Relaxed structures: amorphous Co71Zr17Fe12

A learned potential made each cell by melting and quenching, and DFT then relaxed it at 0 K.

A cell of the glass, with its volume free (Co70Fe12Zr17), relaxed in r2SCAN:
99
Lattice="10.8643 0 0 0 10.8643 0 0 0 10.8643" pbc="T T T"
Co 4.806 1.545 0.102
Co 7.11 8.513 0.187
Zr 8.988 4.08 0.305
Co 4.981 9.902 0.313
Co 0.145 6.265 0.388
Zr 2.601 10.81 0.426
Fe 6.874 0.466 0.517
Fe 8.851 7.02 0.601
Zr 2.638 5.554 0.7
Zr 5.006 7.385 1.11
Co 8.846 1.372 1.183
Co 6.967 5.607 1.424
Co 0.082 10.273 1.452
Co 2.081 8.217 1.618
Co 6.23 2.92 1.656
Fe 0.7 4.007 1.829
Co 3.733 2.9 2.014
Co 10.55 8.051 2.031
Co 8.576 9.969 1.984
Co 1.625 1.751 2.193
Co 6.206 9.632 2.261
Co 4.788 0.817 2.357
Fe 4.907 4.895 2.466
Co 9.634 3.007 2.628
Co 9.651 5.572 2.554
Co 1.021 6.211 2.838
Zr 7.973 7.56 3.028
Co 10.166 0.766 3.206
Zr 7.325 1.113 3.282
Fe 3.247 6.668 3.292
Co 1.565 10.527 3.286
Co 2.558 4.295 3.507
Co 5.53 6.968 3.616
Zr 4.085 9.37 3.638
Zr 7.522 4.347 3.713
Co 9.728 9.419 3.946
Co 0.717 2.501 4.104
Co 5.25 2.988 4.084
Co 1.581 8.361 4.09
Co 10.45 7.228 4.429
Co 6.97 9.415 4.395
Zr 3.07 1.472 4.539
Co 10.741 4.63 4.582
Co 9.295 2.259 4.839
Fe 4.476 5.191 5.002
Co 5.526 0.696 5.161
Co 8.682 6.046 5.175
Fe 1.723 6.108 5.365
Co 8.032 0.15 5.614
Co 6.681 7.145 5.572
Co 3.734 7.489 5.59
Co 7.106 2.56 5.678
Zr 0.176 10.748 5.823
Fe 2.334 3.74 5.857
Co 2.879 9.89 5.939
Fe 8.775 8.542 6.002
Co 0.221 2.543 6.337
Co 4.523 3.005 6.445
Co 9.208 4.128 6.444
Co 1.201 8.255 6.397
Fe 6.565 4.69 6.493
Zr 5.653 9.421 6.741
Co 10.389 6.532 6.751
Co 3.915 0.722 6.991
Co 8.971 1.723 7.115
Co 3.393 5.588 7.083
Co 0.778 4.573 7.38
Co 8.128 6.222 7.419
Co 5.461 6.715 7.428
Co 8.443 10.377 7.747
Co 3.411 8.21 7.776
Zr 6.357 1.506 7.884
Co 10.365 8.9 7.917
Zr 1.91 1.832 8.155
Co 7.895 3.702 8.323
Co 7.562 8.293 8.336
Co 10.609 0.449 8.449
Co 5.262 4.301 8.388
Co 1.749 9.796 8.401
Co 10.228 2.931 8.595
Zr 1.347 6.742 8.722
Co 9.776 5.163 8.826
Co 2.881 4.302 8.918
Co 4.178 2.361 9.023
Co 4.132 10.497 8.986
Co 9.475 7.315 9.296
Co 5.329 8.291 9.329
Co 6.605 10.278 9.326
Co 4.113 6.27 9.391
Co 8.48 1.497 9.533
Zr 6.858 5.912 9.688
Co 0.81 4.198 10.022
Fe 3.064 8.361 10.173
Co 6.73 2.94 10.275
Zr 9.186 9.829 10.31
Co 0.73 8.734 10.508
Zr 0.125 1.66 10.85
Fe 2.633 2.83 10.855
Co 4.839 4.239 10.862

A cell of the glass, with its volume free (Co72Fe12Zr17), relaxed in r2SCAN:
101
Lattice="10.9181 0 0 0 10.9181 0 0 0 10.9181" pbc="T T T"
Co 4.734 7.519 0.125
Zr 0.215 8.454 0.176
Co 1.085 4.128 0.297
Zr 10.108 0.66 0.363
Co 7.478 0.106 0.6
Co 4.644 9.928 0.92
Co 8.738 7.395 1.031
Co 6.679 8.727 0.994
Co 2.418 2.468 1.112
Co 7.125 4.291 1.162
Co 10.811 5.942 1.211
Zr 3.268 5.285 1.314
Co 3.015 8.183 1.468
Co 4.568 1.223 1.627
Zr 2.12 10.748 1.555
Co 6.78 2.046 1.69
Zr 9.628 3.468 1.748
Co 8.874 9.644 1.886
Co 4.945 3.515 2.08
Zr 5.996 6.31 2.16
Co 1.476 6.855 2.527
Co 8.613 5.777 2.555
Co 0.5 1.891 2.723
Co 6.567 10.66 2.731
Co 8.677 1.238 2.819
Co 1.446 4.113 2.776
Co 4.945 8.687 2.862
Co 10.768 10.501 2.938
Co 3.093 2.115 3.298
Fe 7.499 8.291 3.274
Zr 10.283 7.909 3.632
Co 10.563 5.295 3.703
Co 3.531 6.99 3.665
Co 1.986 8.999 3.678
Zr 7.057 3.795 3.813
Fe 3.968 10.701 3.811
Fe 5.485 1.614 4.02
Co 1.646 0.537 4.305
Co 8.664 10.271 4.293
Co 9.482 3.417 4.444
Zr 4.078 4.316 4.531
Fe 1.727 5.738 4.608
Co 10.211 1.146 4.73
Co 5.882 7.097 4.704
Fe 8.137 6.159 4.795
Co 6.212 9.738 4.796
Co 7.804 1.445 5.152
Zr 1.224 3.096 5.218
Co 4.076 8.665 5.166
Co 0.086 9.798 5.337
Co 8.125 8.469 5.629
Co 3.499 1.6 5.847
Fe 1.595 7.754 5.89
Fe 2.477 10.114 5.935
Co 5.852 2.669 6.145
Co 3.765 6.543 6.14
Co 7.903 4.094 6.313
Co 5.957 5.442 6.276
Zr 10.413 5.638 6.452
Co 4.731 10.603 6.453
Co 9.725 2.637 6.629
Co 9.184 10.862 6.711
Fe 5.89 8.169 6.84
Co 6.915 10.739 6.833
Co 10.151 8.312 6.914
Fe 2.109 5.052 6.994
Zr 0.717 0.776 7.177
Fe 7.861 6.497 7.244
Co 4.234 4 7.256
Co 7.674 2.038 7.526
Co 3.473 8.558 7.526
Fe 2.717 2.452 7.946
Co 0.473 3.484 8.008
Co 7.994 8.886 7.976
Co 1.198 9.196 7.956
Co 3.11 0.008 8.129
Co 5.246 1.477 8.123
Co 6.386 4.236 8.241
Co 1.529 6.981 8.302
Co 8.955 4.523 8.452
Co 9.778 1.568 8.752
Zr 4.223 6.322 8.802
Co 10.037 9.954 8.8
Co 9.624 7.273 8.974
Co 7.84 0.21 9.066
Zr 5.508 9.567 9.234
Co 2.324 4.554 9.303
Co 0.1 5.499 9.453
Zr 7.141 6.706 9.833
Co 1.171 10.658 9.783
Co 1.41 2.025 9.89
Co 2.892 8.93 9.985
Zr 7.609 2.779 10.086
Co 10.228 3.305 10.103
Zr 4.304 3.036 10.158
Co 3.423 0.513 10.294
Fe 8.424 9.183 10.338
Co 5.708 0.928 10.43
Co 2.01 6.699 10.622
Co 5.539 5.025 10.696
Co 9.003 5.282 10.837

A cell of the glass, with its volume free (Co70Fe12Zr17), relaxed in r2SCAN:
99
Lattice="10.8493 0 0 0 10.8493 0 0 0 10.8493" pbc="T T T"
Co 3.789 0.416 0.073
Co 7.072 6.071 0.227
Co 8.262 10.357 0.192
Zr 0.852 5.202 0.368
Co 10.248 9.177 0.517
Co 2.369 7.48 0.696
Co 8.591 1.791 0.807
Co 9.401 6.893 0.863
Co 1.601 9.762 0.95
Co 3.58 5.026 1.09
Zr 8.435 4.26 1.199
Co 10.757 2.861 1.43
Fe 4.089 9.19 1.418
Zr 6.668 8.131 1.723
Zr 2.026 1.256 1.838
Co 4.366 2.871 1.865
Co 10.013 0.447 2.049
Co 5.881 5.108 2.05
Co 4.829 0.548 2.056
Fe 0.324 7.627 2.272
Co 4.365 6.911 2.366
Co 6.58 2.68 2.491
Fe 2.121 3.792 2.455
Co 9.088 8.969 2.541
Co 2.185 6.166 2.679
Zr 7.273 0.15 2.761
Co 8.393 6.607 2.886
Co 2.621 8.428 3.091
Co 9.045 2.375 3.208
Zr 10.514 5.111 3.385
Co 3.147 10.7 3.587
Co 0.544 2.519 3.733
Co 7.589 4.362 3.712
Co 4.279 4.488 3.686
Zr 0.537 10.007 3.684
Co 4.988 9.221 3.773
Co 6.256 6.433 3.983
Co 5.229 1.52 4.144
Co 3.078 2.4 4.5
Co 7.229 8.544 4.469
Co 2.022 4.878 4.612
Co 1.152 7.313 4.682
Fe 9.672 7.963 4.721
Co 8.809 10.37 4.701
Fe 7.577 1.989 5.11
Zr 3.998 6.817 5.078
Co 8.326 6.108 5.184
Co 10.073 1.382 5.305
Co 9.281 3.776 5.323
Co 1.595 0.737 5.472
Co 2.445 9.099 5.535
Co 6.425 0.047 5.711
Co 3.921 0.114 5.741
Co 10.626 5.807 5.863
Zr 6.278 4.422 6.047
Co 5.22 8.919 6.124
Zr 1.016 3.234 6.245
Fe 10.624 9.768 6.204
Co 3.613 4.087 6.268
Co 4.935 2.123 6.395
Co 6.754 7.068 6.597
Co 2.12 6.053 6.677
Fe 7.858 9.158 6.768
Co 8.644 0.551 6.927
Co 8.482 5.173 7.324
Fe 9.403 7.384 7.306
Co 0.84 7.936 7.346
Co 2.801 1.901 7.537
Fe 9.185 2.874 7.452
Fe 1.934 10.325 7.53
Co 0.192 1.108 7.598
Co 4.442 6.043 7.634
Fe 3.335 8.218 7.633
Co 6.815 1.835 7.679
Zr 4.631 0.135 8.323
Zr 0.163 5.22 8.257
Co 5.614 8.391 8.324
Co 5.051 3.532 8.384
Co 2.751 4.514 8.433
Co 6.571 5.758 8.597
Co 7.191 10.519 8.694
Zr 10.013 9.906 8.75
Co 0.879 2.684 9.11
Fe 7.451 3.641 9.159
Co 2.247 6.723 9.199
Co 8.723 1.378 9.293
Zr 7.789 8.005 9.563
Co 1.389 8.893 9.58
Co 1.869 0.431 9.677
Co 8.938 5.538 9.69
Co 10.583 7.351 9.75
Co 3.587 9.141 9.878
Co 9.819 3.304 10.057
Zr 3.238 2.843 10.251
Zr 4.684 6.779 10.257
Co 5.85 9.737 10.584
Co 10.709 0.945 10.691
Zr 6.241 1.607 10.724
Co 5.603 4.241 10.657

A cell of the glass, with its volume free (Co72Fe12Zr17), relaxed in r2SCAN:
101
Lattice="10.9145 0 0 0 10.9145 0 0 0 10.9145" pbc="T T T"
Co 0.307 1.103 0.025
Zr 3.219 5.003 0.034
Co 5.701 4.005 0.128
Co 2.225 7.516 0.059
Zr 5.807 1.135 0.254
Co 8.837 1.136 0.291
Fe 2.67 1.072 0.352
Fe 7.019 5.981 0.383
Co 10.008 3.204 0.699
Co 8.956 7.398 0.86
Co 9.999 10.076 0.988
Co 4.821 6.815 1.126
Zr 0.427 5.53 1.165
Zr 6.475 8.832 1.167
Co 3.851 2.873 1.311
Co 1.332 2.635 1.646
Co 8.498 4.875 1.706
Zr 3.429 9.328 1.816
Co 7.971 2.594 1.979
Fe 1.18 0.061 2.13
Co 10.194 1.385 2.209
Co 2.718 6.526 2.244
Zr 0.507 8.33 2.206
Co 7.998 0.156 2.402
Co 7.132 6.737 2.697
Co 5.928 1.945 2.785
Zr 5.363 4.549 2.829
Co 8.697 8.715 2.848
Co 2.342 4.057 3.066
Co 9.627 6.47 3.089
Zr 3.516 1.222 3.166
Co 4.621 7.357 3.345
Co 5.89 10.643 3.292
Zr 10.218 3.85 3.432
Co 10.184 10.365 3.573
Co 0.962 6.062 3.85
Co 6.321 8.575 4.129
Co 9.105 1.437 4.285
Co 7.402 2.901 4.332
Co 7.969 5.096 4.299
Co 2.352 7.923 4.359
Co 4.051 9.618 4.403
Fe 3.341 5.719 4.45
Co 1.616 10.087 4.456
Zr 0.877 1.622 4.576
Co 10.6 8.189 4.672
Co 8.321 7.415 4.796
Co 8.066 10.034 4.866
Co 3.557 3.209 5.033
Fe 6.077 6.26 5.033
Fe 5.471 1.583 5.176
Co 1.263 4.204 5.455
Co 10.125 5.887 5.526
Co 3.459 0.631 5.931
Co 9.227 3.685 5.908
Co 4.342 7.561 5.884
Co 10.118 10.62 5.947
Fe 5.644 10.098 6.027
Zr 6.249 3.946 6.444
Co 6.867 8.084 6.434
Zr 7.973 1.298 6.615
Co 3.843 5.066 6.583
Zr 1.617 6.579 6.563
Co 0.639 8.922 6.601
Co 2.954 9.236 6.59
Co 9.175 8.553 6.692
Co 2.036 2.498 6.804
Co 1.35 0.156 7.01
Co 10.562 2.005 6.972
Fe 8.257 5.9 6.975
Co 4.224 2.547 7.369
Co 5.743 6.396 7.511
Fe 10.868 4.374 7.555
Co 7.583 9.944 7.739
Co 5.646 0.734 7.753
Co 5.026 8.723 7.925
Co 10.367 7.154 8.037
Co 8.417 3.446 8.092
Fe 2.349 4.28 8.315
Fe 3.418 6.837 8.493
Co 1.694 8.557 8.738
Co 4.682 4.597 8.758
Zr 3.415 10.887 8.765
Fe 1.332 1.771 8.889
Co 6.137 2.731 8.913
Zr 10.27 10.357 8.863
Co 6.922 5.029 9.068
Zr 7.795 7.757 9.118
Co 7.695 1.004 9.209
Co 9.917 2.301 9.315
Co 1.153 6.088 9.347
Co 6.016 9.981 9.6
Co 3.736 2.561 9.769
Zr 9.465 5.184 9.797
Co 5.329 6.768 9.818
Co 1.002 3.622 10.226
Co 10.685 7.952 10.297
Co 4.106 8.76 10.277
Co 7.831 3.222 10.541
Co 8.191 9.889 10.519
Co 1.473 9.863 10.798
